Relaxed structures from a DFT study of interstitial H in amorphous Ga-Zn oxide (Ga:Zn = 2:1)

They can include metastable forms and reference structures, such as a clean host or a free molecule. Learned potentials proposed many of the starting structures, and made any amorphous part.

A periodic cell (Ga48HO96Zn24, charge -1), relaxed in r2SCAN:
169
Lattice="12.835 0 0 0 12.835 0 0 0 12.835" pbc="T T T"
Ga 4.94 2.216 0.063
Ga 9.105 8.041 0.061
O 1.135 9.884 0.178
Ga 10.887 3.196 0.283
O 9.204 3.705 0.414
O 6.685 2.523 0.493
O 3.888 8.319 0.463
O 8.975 0.337 0.615
O 2.968 5.516 0.624
O 9.324 9.877 0.637
O 11.602 12.174 0.573
Ga 1.863 1.494 0.772
O 5.661 5.945 0.814
O 10.787 7.269 0.809
Ga 4.365 10.038 0.929
O 0.64 7.008 0.977
Ga 0.249 11.144 1.105
O 3.593 1.802 1.224
Ga 7.528 1.138 1.496
Ga 4.09 6.812 1.537
O 6.184 12.738 1.544
O 8.484 7.065 1.563
O 6.121 9.651 1.8
H 6.659 10.455 1.799
Zn 1.556 5.548 1.925
Zn 10.622 0.4 1.981
O 11.086 2.491 2.004
O 11.988 9.832 2.006
Ga 6.854 6.53 2.077
Ga 0.086 8.26 2.201
Ga 10.201 10.06 2.28
O 1.059 1.696 2.477
Ga 10.125 6.946 2.59
O 3.773 10.666 2.603
O 0.048 4.723 2.701
O 1.1 11.663 2.716
O 5.408 7.437 2.849
O 8.092 2.157 2.898
O 4.967 3.92 2.861
Ga 12.622 2.956 2.958
O 9.791 11.704 2.96
Zn 3.723 2.401 3.076
Zn 9.534 3.441 3.06
O 3.026 6.285 3.096
Zn 5.092 12.138 3.075
O 1.556 8.678 3.242
Zn 6.725 3.485 3.398
O 11.869 7.289 3.392
O 9.602 8.694 3.364
O 10.223 5.27 3.496
O 7.342 5.392 3.471
Ga 2.209 10.361 3.544
Ga 0.588 0.283 3.698
Ga 5.722 9.118 3.718
O 11.605 0.589 3.886
O 4.552 0.916 3.921
Ga 4.049 5 4.008
O 6.195 10.923 4.148
O 2.746 3.654 4.235
Ga 12.112 5.688 4.275
Zn 2.018 7.316 4.511
Ga 10.205 12.054 4.735
O 12.585 3.087 4.812
O 7.097 8.122 4.753
Ga 6.754 6.265 4.988
Ga 8.714 8.992 4.952
O 9.613 3.116 5.138
O 4.445 9.075 5.1
O 0.963 5.686 5.197
O 1.358 0.567 5.322
O 6.637 2.859 5.26
O 2.199 10.623 5.337
Ga 5.431 1.437 5.425
Ga 1.346 3.833 5.365
O 4.989 5.863 5.359
O 8.735 10.818 5.377
Zn 9.594 5.025 5.467
Zn 11.207 1.908 5.586
O 11.528 11.306 5.74
Ga 7.025 11.423 5.692
O 9.541 0.633 5.835
Ga 8.204 2.047 5.865
O 11.254 5.828 6.004
O 6.876 0.413 6.05
Ga 3.975 10.548 6.148
O 7.933 5.622 6.276
Zn 4.443 7.567 6.313
O 4.286 12.366 6.323
Ga 2.876 0.695 6.368
O 2.509 7.401 6.376
O 9.57 8.43 6.43
O 4.053 2.147 6.46
O 12.605 8.594 6.613
Zn 0.173 12.332 6.586
Zn 11.029 9.728 6.709
Zn 1.501 9.341 6.825
O 1.81 3.931 7.13
O 6.034 10.65 7.107
Ga 11.97 7.006 7.238
O 11.908 1.021 7.279
Ga 1.921 5.84 7.251
Zn 9.979 0.023 7.627
O 8.071 2.884 7.682
Ga 7.443 4.674 7.835
Zn 8.99 7.278 7.774
O 3.122 10.098 7.756
O 5.486 7.556 7.931
Zn 5.727 12.443 7.935
O 2.018 0.501 8.005
Zn 4.703 3.017 8.054
O 0.572 11.059 8.058
O 5.668 4.635 8.319
O 0.474 6.3 8.323
O 10.425 11.015 8.445
Zn 5.905 9.332 8.53
Zn 1.84 2.521 8.555
O 10.791 7.537 8.561
O 8.006 12.584 8.57
Ga 2.392 11.554 8.722
O 5.916 1.439 8.818
O 2.987 6.013 8.777
O 8.217 5.987 8.883
Ga 4.799 6.174 8.928
Ga 7.826 1.591 9.046
Ga 11.857 1.43 9.072
O 10.036 1.353 9.189
Ga 12.083 11.066 9.331
O 4.212 12.16 9.418
O 3.474 2.528 9.543
O 7.727 9.694 9.531
Ga 8.802 11.17 9.476
O 0.167 2.735 9.63
Ga 4.464 1.072 9.991
Ga 1.411 6.518 9.962
Ga 11.282 7.954 10.239
O 12.307 12.727 10.183
O 12.26 9.586 10.428
O 5.128 9.406 10.472
O 2.113 10.929 10.474
Zn 8.165 6.568 10.688
O 2.14 8.06 10.674
O 8.074 2.003 10.844
O 4.884 6.421 10.76
O 1.611 4.89 10.852
O 12.547 6.855 10.984
Zn 3.968 10.943 11.046
O 9.59 11.809 11.041
Zn 9.699 0.954 11.122
Ga 0.295 3.614 11.226
O 9.776 7.626 11.19
Ga 1.173 9.528 11.249
Ga 6.848 9.465 11.187
O 7.314 4.885 11.38
Zn 3.955 8.017 11.361
O 4.922 0.805 11.734
O 11.395 1.864 11.904
O 4.558 3.764 11.927
Ga 12.382 0.266 12.003
Ga 5.655 5.308 11.965
O 7.39 7.929 11.982
Ga 7.876 3.315 12.102
Ga 2.819 4.329 12.124
O 7.086 11.07 12.068
O 11.98 4.516 12.406
O 1.548 2.95 12.494
Ga 12.14 6.407 12.725
Ga 8.789 11.471 12.669
Zn 5.462 12.02 12.725
O 1.192 0.052 12.777

A periodic cell (Ga48HO96Zn24, charge -1), relaxed in HSE06:
169
Lattice="12.835 0 0 0 12.835 0 0 0 12.835" pbc="T T T"
Ga 4.938 2.22 0.055
Ga 9.108 8.043 0.058
O 1.128 9.897 0.16
Ga 10.894 3.19 0.272
O 9.214 3.696 0.376
O 6.688 2.504 0.466
O 3.887 8.321 0.469
O 8.972 0.32 0.644
O 2.97 5.526 0.632
O 9.331 9.876 0.634
O 11.623 12.182 0.57
Ga 1.868 1.506 0.769
O 5.663 5.951 0.817
O 10.773 7.243 0.807
Ga 4.345 10.041 0.932
O 0.619 7.001 0.98
Ga 0.233 11.126 1.106
O 3.592 1.827 1.22
Ga 7.528 1.142 1.497
Ga 4.095 6.817 1.539
O 8.478 7.079 1.564
O 6.182 12.751 1.561
O 6.093 9.676 1.819
H 6.625 10.478 1.819
Zn 1.557 5.564 1.934
Zn 10.626 0.387 1.982
O 11.096 2.504 1.997
O 11.975 9.811 1.984
Ga 6.854 6.537 2.077
Ga 0.073 8.249 2.204
Ga 10.195 10.047 2.283
O 1.058 1.694 2.47
Ga 10.113 6.939 2.586
O 3.741 10.687 2.591
O 0.055 4.719 2.712
O 1.069 11.651 2.717
O 5.415 7.447 2.844
O 8.091 2.179 2.878
O 4.974 3.925 2.872
Ga 12.628 2.955 2.957
O 9.81 11.688 2.97
Zn 3.732 2.41 3.078
Zn 9.556 3.427 3.067
O 3.039 6.29 3.099
Zn 5.08 12.138 3.08
O 1.537 8.672 3.241
Zn 6.734 3.5 3.404
O 11.851 7.287 3.386
O 9.598 8.688 3.369
O 10.222 5.271 3.499
O 7.345 5.406 3.47
Ga 2.188 10.356 3.53
Ga 0.582 0.284 3.688
Ga 5.725 9.117 3.73
O 11.606 0.594 3.88
O 4.543 0.92 3.931
Ga 4.058 5.007 4.009
O 2.758 3.669 4.247
O 6.176 10.921 4.163
Ga 12.1 5.693 4.268
Zn 2.013 7.309 4.511
Ga 10.188 12.046 4.744
O 12.609 3.07 4.808
O 7.101 8.122 4.756
Ga 6.766 6.268 4.988
Ga 8.714 8.993 4.954
O 9.619 3.106 5.144
O 4.455 9.069 5.112
O 0.942 5.696 5.18
O 1.367 0.53 5.308
O 6.65 2.846 5.254
O 2.191 10.59 5.322
Ga 5.438 1.441 5.419
Ga 1.346 3.861 5.354
O 5.005 5.868 5.351
O 8.715 10.816 5.364
Zn 9.602 5.012 5.473
Zn 11.216 1.901 5.582
O 11.514 11.302 5.736
Ga 7.011 11.421 5.702
O 9.534 0.628 5.835
Ga 8.208 2.042 5.871
O 11.256 5.827 6.007
O 6.865 0.409 6.052
Ga 3.948 10.536 6.136
O 7.937 5.614 6.275
Zn 4.448 7.558 6.318
O 4.27 12.343 6.31
Ga 2.876 0.687 6.354
O 2.516 7.375 6.374
O 9.56 8.442 6.437
O 4.063 2.124 6.467
O 12.601 8.583 6.63
Zn 0.162 12.329 6.579
Zn 11.032 9.723 6.71
Zn 1.492 9.338 6.826
O 1.82 3.946 7.116
O 6.044 10.658 7.127
Ga 11.981 6.99 7.243
O 11.914 1.022 7.277
Ga 1.94 5.838 7.274
Zn 9.98 0.042 7.638
O 8.056 2.879 7.683
O 3.105 10.105 7.748
Ga 7.445 4.674 7.835
Zn 9.008 7.269 7.776
O 5.481 7.557 7.944
Zn 5.67 12.442 7.917
O 2.023 0.501 7.991
Zn 4.713 3.011 8.058
O 0.563 11.068 8.058
O 5.671 4.638 8.313
O 0.488 6.298 8.33
Zn 1.847 2.524 8.544
Zn 5.919 9.331 8.538
O 10.43 11.021 8.457
O 10.802 7.515 8.564
O 8.047 12.602 8.571
Ga 2.379 11.557 8.715
O 5.907 1.418 8.821
O 2.997 6.017 8.793
O 8.223 5.977 8.881
Ga 4.808 6.172 8.938
Ga 7.805 1.586 9.04
Ga 11.878 1.432 9.068
O 10.066 1.388 9.18
Ga 12.084 11.07 9.335
O 4.189 12.166 9.418
O 3.479 2.525 9.534
O 7.729 9.715 9.547
Ga 8.81 11.18 9.479
O 0.182 2.734 9.635
Ga 4.453 1.069 9.993
Ga 1.416 6.521 9.971
Ga 11.286 7.947 10.238
O 12.306 12.728 10.185
O 12.259 9.58 10.417
O 5.133 9.411 10.484
O 2.102 10.924 10.46
Zn 8.183 6.547 10.696
O 2.139 8.062 10.678
O 8.079 2.001 10.826
O 4.893 6.419 10.766
O 1.618 4.898 10.862
O 12.55 6.857 10.989
Zn 3.953 10.942 11.041
O 9.582 11.823 11.047
Zn 9.716 0.964 11.086
Ga 0.308 3.621 11.223
O 9.79 7.614 11.195
Ga 1.167 9.527 11.239
Ga 6.85 9.472 11.195
O 7.307 4.879 11.386
Zn 3.959 8.015 11.364
O 4.901 0.807 11.734
O 11.401 1.856 11.906
O 4.551 3.773 11.938
Ga 12.399 0.271 12.001
Ga 5.655 5.308 11.973
O 7.409 7.938 11.971
Ga 7.878 3.305 12.086
Ga 2.817 4.339 12.14
O 7.095 11.069 12.083
O 11.982 4.511 12.394
O 1.548 2.966 12.501
Ga 12.13 6.399 12.721
Ga 8.794 11.475 12.674
Zn 5.486 12.038 12.735
O 1.207 0.077 12.76

A periodic cell (Ga48O96Zn24), relaxed in r2SCAN:
168
Lattice="12.835 0 0 0 12.835 0 0 0 12.835" pbc="T T T"
Ga 4.972 2.088 0.097
Ga 9.16 8.044 0.065
O 1.12 9.847 0.1
Ga 10.865 3.185 0.275
O 9.203 3.759 0.344
O 6.711 2.533 0.44
O 3.028 5.507 0.443
O 11.498 12.084 0.478
O 9.493 9.838 0.639
O 9.087 0.431 0.651
Ga 1.84 1.419 0.764
O 0.745 6.98 0.824
O 10.867 7.254 0.751
O 3.793 8.052 0.824
O 5.763 5.808 0.887
Ga 0.247 11.135 1.03
Ga 4.636 9.62 1.148
O 3.557 1.792 1.213
O 6.12 0.139 1.521
Ga 7.608 1.21 1.477
O 8.591 7.029 1.552
Zn 1.614 5.518 1.816
Ga 4.271 6.553 1.793
Zn 10.67 0.426 2.008
O 11.089 2.502 1.993
O 6.214 9.475 1.987
O 12.078 9.794 1.987
Ga 7.008 6.429 2.095
Ga 0.208 8.233 2.083
Ga 10.299 10.004 2.319
O 3.743 10.81 2.268
O 1.046 1.656 2.457
Ga 10.25 6.921 2.551
O 1.088 11.658 2.648
O 0.149 4.694 2.656
O 8.129 2.192 2.904
Ga 12.642 2.946 2.923
O 4.949 3.898 2.915
O 9.877 11.67 2.924
Zn 5.137 12.114 2.983
Zn 3.736 2.326 3.071
Zn 9.553 3.468 3.092
O 3.034 6.087 3.136
O 5.573 7.142 3.085
O 1.692 8.632 3.117
O 12.021 7.237 3.291
Ga 2.286 10.362 3.345
Zn 6.724 3.463 3.397
O 9.718 8.631 3.394
O 7.501 5.304 3.513
O 10.322 5.254 3.459
Ga 0.595 0.243 3.686
Ga 5.856 9.073 3.768
O 11.614 0.589 3.877
O 4.527 0.846 3.956
Ga 4.035 4.852 4.181
Ga 12.172 5.649 4.239
O 2.757 3.501 4.318
O 6.013 10.955 4.262
Zn 2.067 7.296 4.449
Ga 10.204 12.068 4.712
O 12.54 3.109 4.774
O 7.168 8.118 4.823
Ga 6.707 6.257 4.91
Ga 8.779 8.991 4.937
O 4.515 8.97 5.107
O 2.286 10.588 5.145
O 9.59 3.146 5.169
O 1.005 5.627 5.203
O 1.366 0.544 5.306
O 6.61 2.854 5.251
O 8.726 10.835 5.258
Ga 5.428 1.42 5.43
Ga 1.321 3.748 5.382
Zn 9.557 5.067 5.423
O 4.994 5.772 5.476
Zn 11.173 1.933 5.581
O 11.504 11.322 5.742
Ga 7.048 11.466 5.656
O 9.518 0.639 5.826
Ga 8.182 2.077 5.883
O 11.237 5.87 5.922
Ga 3.989 10.518 6.024
O 6.882 0.435 6.093
Ga 2.899 0.659 6.339
O 7.896 5.66 6.281
O 2.502 7.388 6.325
Zn 4.435 7.518 6.385
O 4.302 12.311 6.375
O 4.068 2.108 6.505
O 9.544 8.505 6.484
O 12.586 8.601 6.57
Zn 0.135 12.372 6.573
Zn 1.496 9.317 6.676
Zn 11.033 9.756 6.723
O 1.801 3.887 7.135
O 6.188 10.647 7.111
O 11.895 1.056 7.235
Ga 1.885 5.813 7.172
Ga 11.946 7.011 7.179
Zn 9.897 0.009 7.626
O 3.047 10.102 7.624
O 7.979 2.926 7.694
Zn 8.981 7.195 7.684
Ga 7.341 4.725 7.839
Zn 5.723 12.405 7.936
O 2.001 0.474 7.966
O 0.473 11.057 8.017
Zn 4.654 3.029 8.103
O 5.402 7.599 8.078
O 0.431 6.255 8.239
Zn 6.345 9.192 8.282
O 5.583 4.673 8.414
Zn 1.812 2.476 8.536
O 10.754 7.454 8.517
O 10.302 10.999 8.468
Ga 2.302 11.516 8.608
O 7.953 12.606 8.642
O 2.917 6.013 8.741
O 5.851 1.424 8.845
O 8.1 6.062 8.881
Ga 11.832 1.437 9.021
Ga 7.747 1.626 9.039
O 10.013 1.379 9.136
Ga 4.697 6.204 9.08
Ga 11.99 11.07 9.307
O 4.171 12.099 9.392
O 3.412 2.488 9.596
O 0.139 2.732 9.592
Ga 8.722 11.228 9.607
O 7.434 9.854 9.765
Ga 1.326 6.436 9.876
Ga 4.411 1.021 9.993
O 12.322 12.733 10.124
Ga 11.216 7.909 10.189
O 12.191 9.549 10.365
O 2.021 10.87 10.371
Zn 8.069 6.644 10.689
O 2.037 7.957 10.715
O 8.047 2.037 10.824
O 1.583 4.848 10.852
O 4.654 6.41 10.929
O 12.46 6.764 10.895
Zn 3.796 10.969 10.945
O 9.768 11.871 11.017
Zn 9.688 1.031 11.062
O 9.693 7.688 11.144
Ga 0.263 3.55 11.212
Ga 1.084 9.478 11.176
O 7.248 4.943 11.346
Ga 6.838 9.624 11.566
O 4.823 0.66 11.752
Ga 12.314 0.23 11.945
O 11.404 1.871 11.88
O 4.591 3.647 11.934
Ga 2.837 4.157 12.025
Ga 5.589 5.269 11.999
Ga 7.859 3.381 12.053
Zn 3.126 7.234 12.084
O 7.348 7.984 12.074
O 7.478 11.235 12.134
O 5.043 10.25 12.158
O 1.542 2.841 12.433
O 12.007 4.472 12.42
Ga 12.171 6.351 12.662
Zn 5.914 12.15 12.659
Ga 9.217 11.528 12.756
O 1.096 12.816 12.795
